Relaxed surfaces of AlTi7N8 (Fm-3m)

Miller indices refer to the conventional cell with roughly a = 8.5 Å. A slab's termination, or an adsorbate's site, needn't be the most stable one. Unless it was free, the lattice is the bulk crystal's, which may come from another functional.

A (100) slab (2 Al, 16 N and 14 Ti atoms), relaxed in RPBE with the first 16 atoms held:
32
Lattice="6.0201 0 0 0 6.0201 0 0 0 21.1503" pbc="T T F"
N 0 0 6.061
N 3.01 0 6.101
N 0 3.01 6.101
N 3.01 3.01 6.227
Ti 1.481 1.481 6.292
Ti 4.539 1.481 6.292
Ti 1.481 4.539 6.292
Ti 4.539 4.539 6.292
Ti 0 0 8.293
Ti 3.01 0 8.293
N 1.551 1.551 8.293
N 4.469 1.551 8.293
Ti 0 3.01 8.293
Al 3.01 3.01 8.293
N 1.551 4.469 8.293
N 4.469 4.469 8.293
N 3.01 0 10.445
Ti 1.511 1.511 10.407
Ti 4.509 1.511 10.407
N 0 3.01 10.445
N 3.01 3.01 10.351
Ti 1.511 4.509 10.407
Ti 4.509 4.509 10.407
N 0 0 10.48
Ti 3.01 0 12.438
Ti 0 3.01 12.438
Ti 3.01 3.01 12.43
Al 0 0 12.454
N 1.47 1.47 12.603
N 4.55 1.47 12.603
N 1.47 4.55 12.603
N 4.55 4.55 12.603

A (100) slab with N added as an adsorbate (2 Al, 17 N and 14 Ti atoms), relaxed in RPBE with the first 16 atoms held:
33
Lattice="6.0201 0 0 0 6.0201 0 0 0 21.1503" pbc="T T F"
N 0 0 6.061
N 3.01 0 6.101
N 0 3.01 6.101
N 3.01 3.01 6.227
Ti 1.481 1.481 6.292
Ti 4.539 1.481 6.292
Ti 1.481 4.539 6.292
Ti 4.539 4.539 6.292
Ti 0 0 8.293
Ti 3.01 0 8.293
N 1.551 1.551 8.293
N 4.469 1.551 8.293
Ti 0 3.01 8.293
Al 3.01 3.01 8.293
N 1.551 4.469 8.293
N 4.469 4.469 8.293
Ti 1.487 1.511 10.39
Ti 4.528 1.537 10.385
N 3.006 3.003 10.381
Ti 1.5 4.496 10.369
Ti 4.532 4.51 10.394
N 3.009 6.019 10.439
N 0.003 0.003 10.476
N 0.007 3.007 10.469
Ti 2.976 5.918 12.402
Al 0.069 5.976 12.447
N 4.545 4.631 12.507
N 4.563 1.34 12.649
N 1.463 1.452 12.586
Ti 3.052 2.992 12.55
Ti 5.98 3.026 12.556
N 1.47 4.524 12.613
N 4.511 2.274 13.717

A (100) slab with N added as an adsorbate (2 Al, 17 N and 14 Ti atoms), relaxed in RPBE with the first 16 atoms held:
33
Lattice="6.0201 0 0 0 6.0201 0 0 0 21.1503" pbc="T T F"
N 0 0 6.061
N 3.01 0 6.101
N 0 3.01 6.101
N 3.01 3.01 6.227
Ti 1.481 1.481 6.292
Ti 4.539 1.481 6.292
Ti 1.481 4.539 6.292
Ti 4.539 4.539 6.292
Ti 0 0 8.293
Ti 3.01 0 8.293
N 1.551 1.551 8.293
N 4.469 1.551 8.293
Ti 0 3.01 8.293
Al 3.01 3.01 8.293
N 1.551 4.469 8.293
N 4.469 4.469 8.293
Ti 1.484 1.503 10.342
N 3.004 0.004 10.429
Ti 4.555 1.489 10.386
N 2.997 3.025 10.355
Ti 1.453 4.539 10.374
Ti 4.537 4.522 10.378
N 0.003 3.006 10.464
N 0.003 0.01 10.553
Ti 3.056 0.026 12.398
N 4.372 1.532 12.437
Ti 3.013 3.061 12.401
Ti 5.991 2.935 12.526
N 4.517 4.519 12.645
N 1.47 4.559 12.59
Al 5.95 5.813 12.6
N 1.691 1.562 12.769
N 0.569 1.326 13.557

A (100) slab with O added as an adsorbate (2 Al, 16 N, 1 O and 14 Ti atoms), relaxed in RPBE with the first 16 atoms held:
33
Lattice="6.0201 0 0 0 6.0201 0 0 0 21.1503" pbc="T T F"
N 0 0 6.061
N 3.01 0 6.101
N 0 3.01 6.101
N 3.01 3.01 6.227
Ti 1.481 1.481 6.292
Ti 4.539 1.481 6.292
Ti 1.481 4.539 6.292
Ti 4.539 4.539 6.292
Ti 0 0 8.293
Ti 3.01 0 8.293
N 1.551 1.551 8.293
N 4.469 1.551 8.293
Ti 0 3.01 8.293
Al 3.01 3.01 8.293
N 1.551 4.469 8.293
N 4.469 4.469 8.293
N 3.01 3.01 10.314
Ti 1.52 1.52 10.408
Ti 4.5 1.52 10.408
Ti 1.52 4.5 10.408
Ti 4.5 4.501 10.408
N 0 0 10.466
N 3.01 0 10.457
N 0 3.01 10.457
Ti 3.01 0 12.441
Ti 0 3.01 12.441
Al 0.001 0 12.476
N 1.462 1.462 12.557
N 4.558 1.462 12.558
N 1.462 4.558 12.557
N 4.558 4.558 12.558
Ti 3.01 3.01 13.115
O 3.011 3.01 14.75

A (100) slab with O added as an adsorbate (2 Al, 16 N, 1 O and 14 Ti atoms), relaxed in RPBE with the first 16 atoms held:
33
Lattice="6.0201 0 0 0 6.0201 0 0 0 21.1503" pbc="T T F"
N 1.47 1.47 6.045
N 4.55 1.47 6.045
N 1.47 4.55 6.045
N 4.55 4.55 6.045
Al 0 0 6.185
Ti 3.01 0 6.217
Ti 0 3.01 6.217
Ti 3.01 3.01 6.218
N 0 0 8.163
N 3.01 0 8.228
Ti 1.505 1.505 8.228
Ti 4.515 1.505 8.228
N 0 3.01 8.228
Ti 1.505 4.515 8.228
Ti 4.515 4.515 8.228
N 3.01 3.01 8.293
Ti 5.981 3.054 10.311
N 4.472 4.472 10.345
Ti 3.054 5.981 10.311
Ti 5.994 5.994 10.329
N 1.54 1.54 10.393
N 4.471 1.546 10.381
Al 3.045 3.045 10.41
N 1.546 4.471 10.381
Ti 1.518 1.518 12.355
Ti 4.542 1.464 12.367
N 2.986 2.986 12.43
Ti 1.464 4.542 12.367
N 0.01 0.01 12.501
N 2.985 0.019 12.496
N 0.019 2.985 12.496
Ti 4.487 4.487 13.006
O 4.46 4.46 14.648
